Relaxed structures from a DFT study of the aqueous cleavage of the Si-O bond of SiF3-OSi(OH)F2 (a cluster model of SiO2) by F⁻; 3 further explicit waters

They can include metastable forms and fragments. Learned potentials proposed many of the starting structures.

The reactants' complex (6 F, 7 H, 5 O and 2 Si atoms, charge -1, singlet), relaxed in B3LYP-D4 in a continuum of water:
20
pbc="F F F"
O -0.097 -1.348 -1.612
Si 1.371 -0.891 -1.245
F 1.964 0.108 -2.342
F 2.391 -2.124 -1.288
O 1.557 -0.235 0.221
Si 1.391 0.878 1.341
F 2.065 0.32 2.669
F -0.084 1.257 1.761
F 2.196 2.204 1.019
F -1.879 -1.322 0.019
O 0.019 2.029 -0.873
O -2.543 1.178 -0.359
O -0.466 -1.855 2.211
H -0.885 -1.35 -0.911
H 0.185 2.045 -1.826
H -0.926 1.754 -0.779
H -3.167 1.205 -1.099
H -2.363 0.212 -0.204
H -1 -1.665 1.401
H 0.269 -2.4 1.896

The products' complex (6 F, 7 H, 5 O and 2 Si atoms, charge -1, singlet), relaxed in B3LYP-D4 in a continuum of water:
20
pbc="F F F"
O 0.724 1.136 1.536
Si 1.676 1.918 0.508
F 1.646 3.498 0.785
F 3.179 1.507 0.893
O 1.386 1.735 -1.055
Si -2.327 -0.771 0.118
F -1.743 -1.36 -1.297
F -3.535 0.049 -0.724
F -1.112 -1.614 0.951
F -3.454 -1.674 0.876
O -1.744 0.648 0.774
O 0.983 -0.647 -2.03
O 1.513 -2.081 0.24
H -0.222 0.938 1.278
H 2.113 -1.616 0.843
H -2.211 1.452 0.502
H 1.272 -1.211 -1.269
H 1.214 0.819 -1.453
H 0.024 -0.807 -2.077
H 0.617 -1.92 0.601

An intermediate (6 F, 7 H, 5 O and 2 Si atoms, charge -1, singlet), relaxed in B3LYP-D4 in a continuum of water:
20
pbc="F F F"
O 0.913 -1.314 -2
Si 1.887 -0.992 -0.771
F 2.175 -2.316 0.089
F 3.312 -0.628 -1.4
O 1.405 0.122 0.269
Si 0.794 1.676 0.281
F 1.397 1.984 -1.283
F 0.197 1.422 1.859
F 1.744 2.87 0.865
F -1.608 -1.64 -1.668
O -2.353 -0.235 0.061
O -0.777 1.962 -0.227
O -1.169 -0.919 2.351
H -0.072 -1.447 -1.875
H -1.992 -0.595 0.924
H -1.872 0.628 -0.056
H -1.979 -0.963 -0.828
H -0.844 2.22 -1.159
H -0.569 -0.145 2.309
H -0.589 -1.691 2.257

An intermediate (6 F, 7 H, 5 O and 2 Si atoms, charge -1, singlet), relaxed in B3LYP-D4 in a continuum of water:
20
pbc="F F F"
O -0.981 1.304 -1.733
Si 0.61 1.334 -1.605
F 1.155 2.533 -2.51
F 1.278 0.033 -2.259
O 1.19 1.499 -0.126
Si 1.138 1.332 1.508
F 2.184 0.28 2.177
F -0.046 2.121 2.299
F 2.194 2.589 1.791
F -2.138 0.217 0.198
O -1.775 -2.184 -0.908
O -0.026 -0.079 1.444
O 0.656 -2.297 0.302
H -1.525 0.886 -0.98
H -2.025 -1.321 -0.493
H -2.423 -2.825 -0.581
H -0.947 0.072 1.004
H 0.327 -0.947 1.046
H -0.193 -2.377 -0.209
H 1.347 -2.168 -0.366

An intermediate (6 F, 7 H, 5 O and 2 Si atoms, charge -1, singlet), relaxed in B3LYP-D4 in a continuum of water:
20
pbc="F F F"
O -1.651 1.596 1.138
Si -2.033 0.046 0.866
F -2.58 -0.54 2.264
F -3.363 0.036 -0.042
O -0.887 -0.872 0.31
Si -0.049 -1.474 -1.108
F 0.873 -2.035 -2.435
F -0.295 -3.079 -0.598
F -1.476 -1.538 -2.033
F 1.459 -1.496 -0.145
O 0.28 0.198 -1.604
O 2.019 0.278 1.493
O 0.825 1.958 0.135
H -0.765 1.901 0.818
H 0.649 1.316 -0.657
H 0.799 0.232 -2.419
H 1.557 0.14 2.34
H 1.798 -0.517 0.882
H 1.561 1.104 0.991
H 1.28 2.747 -0.198

An intermediate (6 F, 7 H, 5 O and 2 Si atoms, charge -1, singlet), relaxed in B3LYP-D4 in a continuum of water:
20
pbc="F F F"
O 2.708 0.814 1.446
Si 1.266 0.355 1.979
F 0.671 1.42 3.016
F 1.399 -0.971 2.865
O 0.232 0.153 0.757
Si 0.936 -0.487 -1.31
F 1.368 -1.041 -2.805
F -0.134 0.693 -1.824
F -0.375 -1.545 -1.145
F 1.857 -1.548 -0.406
O -2.251 0.66 0.968
O 2.183 0.686 -1.099
O -3.017 -0.864 -1.131
H -0.773 0.371 0.842
H 2.711 0.84 0.437
H -2.434 1.593 0.777
H -2.098 -1.189 -1.239
H 1.948 1.557 -1.449
H -3.538 -1.647 -0.897
H -2.66 0.148 0.221

A reactant or product on its own (5 F, 1 H, 2 O and 2 Si atoms, singlet), relaxed in B3LYP-D4 in a continuum of water:
10
pbc="F F F"
O -0.432 1.867 -1.147
Si -0.924 0.371 -0.871
F -2.399 0.31 -0.282
F -0.963 -0.514 -2.192
O 0.076 -0.316 0.177
Si 1.107 -0.892 1.232
F 1.94 -2.084 0.618
F 0.362 -1.435 2.514
F 2.125 0.22 1.701
H -0.892 2.473 -1.75
